Relaxed structures: Fm-3m SrCl2(110) on Fd-3m ZnAl2S4(110)

2 cells of SrCl2(110) on 1 of ZnAl2S4(110), with [001] along [1-10]; the film is strained by +1.4% and +1.4% in the plane and −1.3% along its normal. The learned potential PET-MAD placed the film on the substrate, for up to three pairs of terminations. DFT then relaxed up to 6 Å on each side of the interface, with the rest of the substrate held and the rest of the film rigid, and the same atoms of each slab alone.

The interface (24 Al, 32 Cl, 48 S, 16 Sr and 12 Zn atoms), relaxed in r2SCAN+rVV10:
132
Lattice="7.0583 0 0 0 9.9819 0 0 0 53.76" pbc="T T F"
S 7.057 0.901 6.651
S 7.054 6.536 7.133
Al 7.054 8.889 7.439
Zn 7.057 2.343 8.462
S 1.841 3.848 8.639
S 5.213 3.845 8.638
Al 1.514 6.059 8.938
Al 5.539 6.056 8.936
S 1.697 8.528 8.92
S 5.356 8.527 8.919
Zn 3.528 9.706 9.298
Al 3.527 3.751 10.262
S 3.527 6.124 10.274
S 0 1.146 10.645
S 7.056 6.344 10.647
S 3.529 1.405 10.683
Al 0 8.763 10.683
Al 1.746 1.295 12.316
Al 5.314 1.297 12.315
S 1.934 3.66 12.275
S 5.12 3.66 12.275
Zn 3.529 7.4 12.262
Zn 7.057 4.832 12.446
S 1.674 8.834 12.355
S 5.381 8.836 12.355
S 0 1.156 13.948
S 3.529 1.339 13.948
Al 3.529 3.743 14.077
Al 0 8.734 14.077
S 3.529 6.147 14.207
S 0 6.33 14.207
Zn 3.529 0 15.842
Zn 0 2.495 15.842
S 1.894 3.835 15.842
S 5.164 3.835 15.842
Al 1.765 6.239 15.842
Al 5.294 6.239 15.842
S 1.635 8.642 15.842
S 5.423 8.642 15.842
S 3.529 6.147 17.477
S 0 6.33 17.477
Al 3.529 3.743 17.607
Al 0 8.734 17.607
S 0 1.156 17.736
S 3.529 1.339 17.736
Al 1.765 1.248 19.371
Al 5.294 1.248 19.371
S 1.894 3.651 19.371
S 5.164 3.651 19.371
Zn 0 4.991 19.371
Zn 3.529 7.486 19.371
S 1.635 8.826 19.371
S 5.423 8.826 19.371
S 0 1.156 21.006
S 3.529 1.339 21.006
Al 3.529 3.743 21.136
Al 0 8.734 21.136
S 3.529 6.147 21.265
S 0 6.33 21.265
Zn 3.525 9.816 22.76
Zn 0.006 2.465 22.913
S 5.186 3.849 22.89
S 1.876 3.855 22.885
Al 1.778 6.271 22.9
Al 5.287 6.268 22.899
S 1.584 8.644 22.927
S 5.46 8.64 22.937
S 3.513 1.365 24.526
S 0.001 6.36 24.547
Al 3.542 3.796 24.636
S 3.536 6.164 24.554
S 7.03 1.164 24.872
Al 7.045 8.749 24.889
Zn 7.018 4.587 25.869
Al 1.981 1.098 26.206
Al 5.034 1.139 26.201
S 1.859 3.527 26.345
S 5.152 3.554 26.46
S 1.629 8.88 26.518
Zn 3.498 7.484 26.575
S 5.398 8.892 26.568
S 3.509 1.405 28.011
Al 3.294 3.8 28.232
S 3.397 6.039 28.34
Cl 1.438 3.495 29.684
Cl 0.539 8.666 30.041
Cl 4.845 3.646 30.128
Sr 5.701 6.486 30.112
Sr 5.822 0.904 30.162
Cl 4.057 8.753 30.25
Cl 0.484 6.059 32.41
Cl 4.008 1.229 32.52
Cl 0.521 1.267 32.458
Sr 2.348 3.688 32.503
Cl 3.99 6.154 32.513
Sr 2.238 8.656 32.453
Sr 5.83 1.183 34.901
Cl 0.522 3.679 34.901
Cl 4.078 3.678 34.901
Sr 5.83 6.174 34.901
Cl 0.522 8.67 34.901
Cl 4.078 8.669 34.901
Cl 0.549 1.183 37.331
Cl 4.051 1.183 37.33
Sr 2.301 3.679 37.33
Cl 0.549 6.174 37.331
Cl 4.051 6.174 37.33
Sr 2.301 8.67 37.33
Sr 5.83 1.183 39.76
Cl 0.522 3.679 39.76
Cl 4.078 3.678 39.761
Sr 5.83 6.174 39.76
Cl 0.522 8.67 39.76
Cl 4.078 8.669 39.761
Cl 0.549 1.183 42.19
Cl 4.051 1.183 42.19
Sr 2.301 3.679 42.19
Cl 0.549 6.174 42.19
Cl 4.051 6.174 42.19
Sr 2.301 8.67 42.19
Cl 0.492 3.679 44.575
Cl 4.108 3.678 44.573
Cl 0.492 8.67 44.575
Cl 4.108 8.669 44.573
Sr 5.832 1.185 44.733
Sr 5.832 6.176 44.733
Sr 2.301 3.684 46.792
Sr 2.301 8.675 46.792
Cl 0.615 1.187 47.109
Cl 3.989 1.185 47.101
Cl 0.615 6.178 47.109
Cl 3.989 6.176 47.101

The strained slab of Fm-3m SrCl2(110) alone (32 Cl and 16 Sr atoms), relaxed in r2SCAN+rVV10:
48
Lattice="7.0583 0 0 0 9.9819 0 0 0 30.24" pbc="T T F"
Cl 0.457 3.681 6.564
Cl 4.142 3.682 6.557
Cl 0.457 8.672 6.564
Cl 4.142 8.673 6.557
Sr 5.83 1.188 6.873
Sr 5.83 6.179 6.873
Sr 2.303 3.681 8.932
Sr 2.303 8.671 8.932
Cl 0.581 1.184 9.091
Cl 4.022 1.184 9.091
Cl 0.581 6.175 9.091
Cl 4.022 6.175 9.091
Sr 5.83 1.183 11.475
Cl 0.522 3.679 11.475
Cl 4.078 3.678 11.475
Sr 5.83 6.174 11.475
Cl 0.522 8.67 11.475
Cl 4.078 8.669 11.475
Cl 0.549 1.183 13.905
Cl 4.051 1.183 13.904
Sr 2.301 3.679 13.904
Cl 0.549 6.174 13.905
Cl 4.051 6.174 13.904
Sr 2.301 8.67 13.904
Sr 5.83 1.183 16.334
Cl 0.522 3.679 16.334
Cl 4.078 3.678 16.334
Sr 5.83 6.174 16.334
Cl 0.522 8.67 16.334
Cl 4.078 8.669 16.334
Cl 0.549 1.183 18.764
Cl 4.051 1.183 18.764
Sr 2.301 3.679 18.764
Cl 0.549 6.174 18.764
Cl 4.051 6.174 18.764
Sr 2.301 8.67 18.764
Cl 0.492 3.679 21.149
Cl 4.108 3.678 21.147
Cl 0.492 8.67 21.149
Cl 4.108 8.669 21.147
Sr 5.832 1.185 21.307
Sr 5.832 6.176 21.307
Sr 2.301 3.684 23.365
Sr 2.301 8.675 23.365
Cl 0.615 1.187 23.683
Cl 3.989 1.185 23.675
Cl 0.615 6.178 23.683
Cl 3.989 6.176 23.675
